Relaxed structures: Ba0.5Pb0.5TiO3/Sr0.5Pb0.5Zr0.25Sn0.75O3 on Sr0.5Pb0.5Zr0.25Sn0.75O3(001)

Each layer is strained to the substrate's lattice, and an alloy is one ordered cell. In a superlattice, the layers' middles were held while the interfaces relaxed.

Bulk Ba0.5Pb0.5TiO3, strained in its (001) plane, started from a⁻a⁻c⁻ tilts (Ba0.5Pb0.5TiO3), relaxed in r2SCAN:
{"group": "Pmma", "cell": {"a": 7.776, "b": 5.763, "c": 5.763}, "sites": [["Ba", "2e", 0.25, 0, 0.5001], ["O", "2e", 0.25, 0, 0.9998], ["O", "2f", 0.25, 0.5, 0.5001], ["O", "8l", 0.0002, 0.2516, 0.2484], ["Pb", "2f", 0.25, 0.5, 0.0005], ["Ti", "2a", 0, 0, 0], ["Ti", "2d", 0, 0.5, 0.5]]}

Bulk Sr0.5Pb0.5Zr0.25Sn0.75O3, strained in its (001) plane, started from a⁻a⁻c⁻ tilts (Sr0.5Pb0.5Zr0.25Sn0.75O3), relaxed in r2SCAN:
{"group": "P-1", "cell": {"a": 5.763, "b": 5.763, "c": 8.183, "alpha": 90.3, "beta": 90.31, "gamma": 90.0}, "sites": [["O", "2i", 0.0363, 0.9621, 0.2537], ["O", "2i", 0.2054, 0.7044, 0.5319], ["O", "2i", 0.216, 0.2885, 0.001], ["O", "2i", 0.2752, 0.7712, 0.9662], ["O", "2i", 0.2956, 0.2048, 0.4988], ["O", "2i", 0.4611, 0.5475, 0.2521], ["Pb", "2i", 0.492, 0.9877, 0.2573], ["Sn", "1b", 0, 0, 0.5], ["Sn", "1e", 0.5, 0.5, 0], ["Sn", "1h", 0.5, 0.5, 0.5], ["Sr", "2i", 0.004, 0.5046, 0.2449], ["Zr", "1a", 0, 0, 0]]}

A superlattice of the two layers (5 Ba, 72 O, 12 Pb, 10 Sn, 7 Sr, 11 Ti and 3 Zr atoms), relaxed in r2SCAN:
120
Lattice="5.763 0 0 0 5.763 0 0.0115 0.0503 47.864" pbc="T T T"
O 4.409 4.282 0.071
Ba 2.82 0.007 1.909
O 0.076 5.703 1.911
O 2.954 2.847 1.971
Pb 5.523 3.157 1.978
O 4.434 4.331 3.839
Ti 5.645 0.095 3.863
O 1.483 1.435 3.919
O 4.38 1.386 3.88
Ti 2.662 2.874 3.891
O 1.519 4.274 3.901
Ba 2.842 0.007 5.842
O 2.999 2.889 5.826
O 5.762 5.702 5.838
Pb 5.563 3.017 5.865
O 1.431 1.45 7.775
O 4.332 1.45 7.777
Ti 2.881 2.881 7.776
O 1.431 4.313 7.776
O 4.332 4.313 7.777
Ti 5.763 5.763 7.776
O 2.881 2.881 9.72
Pb 5.762 2.882 9.72
Ba 2.881 5.763 9.72
O 5.764 5.763 9.72
O 1.431 1.45 11.665
O 4.332 1.45 11.664
Ti 2.882 2.881 11.664
O 1.431 4.313 11.665
O 4.332 4.313 11.663
Ti 5.763 5.763 11.664
O 2.882 2.882 13.608
Pb 5.764 2.881 13.608
Ba 2.882 5.763 13.608
O 5.762 5.763 13.608
O 1.398 1.381 15.539
Ti 0.008 0.2 15.565
O 4.335 1.403 15.558
Ti 2.932 3.012 15.56
O 1.445 4.229 15.555
O 4.268 4.257 15.565
Ba 2.917 0.058 17.513
O 2.742 2.856 17.52
Pb 0.246 3.151 17.469
O 0.013 5.659 17.487
O 4.289 1.45 19.422
O 4.237 4.324 19.41
Ti 0.107 0.055 19.489
Ti 3.133 2.897 19.457
O 1.355 4.345 19.506
O 1.395 1.363 19.57
Pb 0.32 2.93 21.294
Sr 2.961 0.033 21.367
O 2.871 2.878 21.358
O 5.552 5.713 21.355
O 1.285 1.614 23.232
O 1.663 4.508 23.244
Sn 2.898 2.865 23.442
Zr 0.017 5.748 23.436
O 4.086 1.22 23.573
O 4.452 4.159 23.671
O 0.336 0.065 25.497
Pb 0.016 2.78 25.479
O 2.51 2.927 25.486
Sr 2.902 5.629 25.464
O 4.108 1.237 27.247
O 4.498 4.157 27.195
Sn 2.897 2.889 27.506
Sn 5.761 5.767 27.506
O 1.27 1.626 27.796
O 1.656 4.533 27.752
Sr 2.867 0.15 29.528
O 3.279 2.838 29.524
Pb 0.045 2.976 29.514
O 5.41 5.729 29.512
O 1.317 1.614 31.27
O 1.651 4.52 31.329
Sn 2.886 2.901 31.569
Zr 5.767 5.782 31.569
O 4.12 1.281 31.808
O 4.454 4.188 31.868
O 0.366 0.07 33.63
Pb 5.727 2.824 33.627
O 2.492 2.961 33.619
Sr 2.907 5.651 33.612
O 4.486 4.189 35.326
O 4.128 1.276 35.373
Sn 2.888 2.909 35.643
Sn 5.769 5.79 35.643
O 1.647 4.542 35.912
O 1.289 1.628 35.959
Sr 2.869 0.167 37.673
O 3.283 2.857 37.666
Pb 0.049 2.993 37.658
O 5.409 5.748 37.655
O 1.313 1.637 39.422
O 1.658 4.54 39.484
Sn 2.893 2.916 39.71
Zr 5.765 5.799 39.717
O 4.112 1.287 39.947
O 4.464 4.196 40.011
O 0.342 0.082 41.776
Pb 5.751 2.853 41.797
O 2.509 2.973 41.758
Sr 2.905 5.664 41.767
O 4.507 4.187 43.539
O 4.104 1.253 43.582
Sn 0.021 0.06 43.796
Sn 2.872 2.909 43.775
O 1.663 4.572 44.011
O 1.277 1.652 44.064
Sr 2.883 0.118 45.817
O 3.213 2.918 45.789
O 5.511 5.682 45.843
Pb 5.74 3.159 45.886
O 1.436 1.418 47.654
O 1.484 4.429 47.651
Ti 5.74 0.158 47.776
O 4.334 1.393 47.845
Sn 2.867 2.941 47.786
